Relaxed structures: F-43m NbFeSb(110) on Fddd SrN6(011)

2 cells of NbFeSb(110) on 1 of SrN6(011), with [001] along [100]; the film is strained by +3.3% and −2.0% in the plane and +0.1% along its normal. The learned potential PET-MAD placed the film on the substrate, for up to three pairs of terminations. DFT then relaxed up to 6 Å on each side of the interface, with the rest of the substrate held and the rest of the film rigid, and the same atoms of each slab alone.

The interface (22 Fe, 60 N, 22 Nb, 22 Sb and 10 Sr atoms), relaxed in r2SCAN+rVV10:
136
Lattice="6.1049 0 0 0 8.1949 0 0 0 56" pbc="T T F"
N 0.572 3.419 6.895
N 0.952 7.518 6.908
N 1.555 2.915 7.246
N 6.076 7.008 7.256
N 2.568 2.421 7.614
N 5.063 6.509 7.619
Sr 4.594 3.967 8.385
Sr 3.034 8.065 8.383
N 5.193 1.387 8.873
N 2.432 5.483 8.868
N 6.103 0.883 9.402
N 1.526 4.977 9.402
N 0.909 0.357 9.918
N 0.618 4.448 9.92
N 3.942 3.553 10.933
N 3.687 7.644 10.929
N 3.053 3.008 11.461
N 4.577 7.102 11.46
N 2.164 2.49 12.018
N 5.467 6.588 12.018
Sr 0 4.051 12.483
Sr 1.526 8.148 12.483
N 5.467 1.514 12.949
N 2.164 5.611 12.949
N 4.579 0.981 13.507
N 3.053 5.079 13.507
N 3.69 0.425 14.042
N 3.941 4.522 14.042
N 0.638 3.595 15.022
N 0.889 7.692 15.022
N 1.526 3.038 15.557
N 0 7.136 15.557
N 2.415 2.506 16.115
N 5.216 6.604 16.115
Sr 4.579 4.066 16.581
Sr 3.053 8.164 16.581
N 5.216 1.529 17.046
N 2.415 5.627 17.046
N 0 0.997 17.605
N 1.526 5.094 17.605
N 0.889 0.44 18.139
N 0.638 4.538 18.139
N 3.941 3.611 19.12
N 3.69 7.708 19.12
N 3.053 3.054 19.654
N 4.579 7.151 19.654
N 2.164 2.522 20.213
N 5.467 6.619 20.213
Sr 0 4.082 20.678
Sr 1.526 8.179 20.678
N 5.468 1.547 21.057
N 2.151 5.65 21.204
N 4.593 1.037 21.643
N 3.049 5.104 21.721
N 3.714 0.501 22.201
N 3.944 4.535 22.217
N 0.589 3.539 23.219
N 0.923 7.917 23.271
N 1.522 3.055 23.735
N 0.051 7.277 23.722
N 5.285 6.649 24.192
N 2.454 2.604 24.277
Sr 3.205 0.151 24.741
Sr 4.607 4.128 24.754
N 2.273 5.668 24.796
N 5.301 1.628 25.318
N 1.562 5.335 25.653
N 0.011 1.67 26.234
N 0.745 5.016 26.498
N 0.732 0.555 26.717
Nb 0.56 3.052 27.94
Sb 3.602 3.051 27.926
Sb 3.621 7.104 27.937
Fe 2.01 1.003 28.006
Nb 0.515 7.102 27.966
Fe 2.014 5.084 28.148
Nb 3.646 0.992 30.039
Fe 5.154 3.001 30.03
Fe 5.163 7.159 30.017
Sb 0.6 0.988 30.089
Sb 0.52 5.072 30.128
Nb 3.558 5.076 30.056
Sb 3.649 7.131 32.144
Fe 2.094 0.982 32.163
Nb 0.579 3.027 32.172
Sb 3.644 3.03 32.15
Fe 2.089 5.082 32.175
Nb 0.586 7.133 32.171
Sb 0.584 0.984 34.248
Nb 3.625 0.982 34.248
Fe 5.149 3.032 34.248
Sb 0.584 5.081 34.248
Nb 3.625 5.08 34.248
Fe 5.149 7.129 34.248
Fe 2.097 0.983 36.339
Nb 0.573 3.031 36.34
Sb 3.636 3.033 36.34
Fe 2.097 5.08 36.339
Nb 0.573 7.128 36.34
Sb 3.636 7.13 36.34
Sb 0.584 0.984 38.432
Nb 3.625 0.982 38.431
Fe 5.149 3.032 38.431
Sb 0.584 5.081 38.432
Nb 3.625 5.08 38.431
Fe 5.149 7.129 38.431
Fe 2.097 0.983 40.523
Nb 0.573 3.031 40.523
Sb 3.636 3.033 40.523
Fe 2.097 5.08 40.523
Nb 0.573 7.128 40.523
Sb 3.636 7.13 40.523
Sb 0.584 0.984 42.615
Nb 3.625 0.982 42.615
Fe 5.149 3.032 42.614
Sb 0.584 5.081 42.615
Nb 3.625 5.08 42.615
Fe 5.149 7.129 42.614
Fe 2.11 0.982 44.663
Nb 0.591 3.033 44.678
Sb 3.656 3.032 44.739
Fe 2.11 5.079 44.663
Nb 0.591 7.13 44.678
Sb 3.656 7.129 44.739
Sb 0.599 0.984 46.742
Sb 0.599 5.082 46.742
Fe 5.212 3.031 46.816
Fe 5.212 7.129 46.816
Nb 3.649 0.983 46.873
Nb 3.649 5.081 46.873
Fe 2.109 0.982 48.696
Fe 2.109 5.079 48.696
Nb 0.661 3.033 48.794
Nb 0.661 7.131 48.794
Sb 3.732 3.031 49.067
Sb 3.732 7.129 49.067

The strained slab of F-43m NbFeSb(110) alone (22 Fe, 22 Nb and 22 Sb atoms), relaxed in r2SCAN+rVV10:
66
Lattice="6.1049 0 0 0 8.1949 0 0 0 34.56" pbc="T T F"
Sb 3.705 3.062 6.668
Sb 3.705 7.159 6.668
Fe 2.062 1.013 7.001
Nb 0.581 3.062 6.951
Fe 2.062 5.11 7.001
Nb 0.581 7.159 6.951
Nb 3.58 1.013 8.845
Nb 3.58 5.111 8.845
Fe 5.184 3.062 8.87
Fe 5.184 7.159 8.87
Sb 0.549 1.013 8.98
Sb 0.549 5.111 8.98
Fe 2.082 1.013 11.026
Nb 0.579 3.062 11.034
Sb 3.64 3.062 10.98
Fe 2.082 5.111 11.026
Nb 0.579 7.16 11.034
Sb 3.64 7.159 10.98
Sb 0.571 1.014 13.097
Nb 3.613 1.012 13.097
Fe 5.137 3.062 13.096
Sb 0.571 5.111 13.097
Nb 3.613 5.11 13.097
Fe 5.137 7.159 13.096
Fe 2.084 1.013 15.188
Nb 0.56 3.061 15.188
Sb 3.624 3.063 15.189
Fe 2.084 5.11 15.188
Nb 0.56 7.159 15.188
Sb 3.624 7.16 15.189
Sb 0.571 1.014 17.28
Nb 3.613 1.012 17.28
Fe 5.137 3.062 17.28
Sb 0.571 5.111 17.28
Nb 3.613 5.11 17.28
Fe 5.137 7.159 17.28
Fe 2.084 1.013 19.371
Nb 0.56 3.061 19.372
Sb 3.624 3.063 19.372
Fe 2.084 5.11 19.371
Nb 0.56 7.159 19.372
Sb 3.624 7.16 19.372
Sb 0.571 1.014 21.463
Nb 3.613 1.012 21.463
Fe 5.137 3.062 21.463
Sb 0.571 5.111 21.463
Nb 3.613 5.11 21.463
Fe 5.137 7.159 21.463
Fe 2.098 1.012 23.512
Nb 0.578 3.063 23.527
Fe 2.098 5.109 23.512
Nb 0.578 7.16 23.527
Sb 3.644 3.062 23.588
Sb 3.644 7.159 23.588
Sb 0.586 1.014 25.591
Sb 0.586 5.112 25.591
Nb 3.636 1.014 25.721
Fe 5.2 3.061 25.665
Nb 3.636 5.111 25.721
Fe 5.2 7.159 25.665
Fe 2.097 1.012 27.544
Fe 2.097 5.109 27.544
Nb 0.649 3.063 27.642
Nb 0.649 7.161 27.642
Sb 3.72 3.062 27.916
Sb 3.72 7.159 27.916
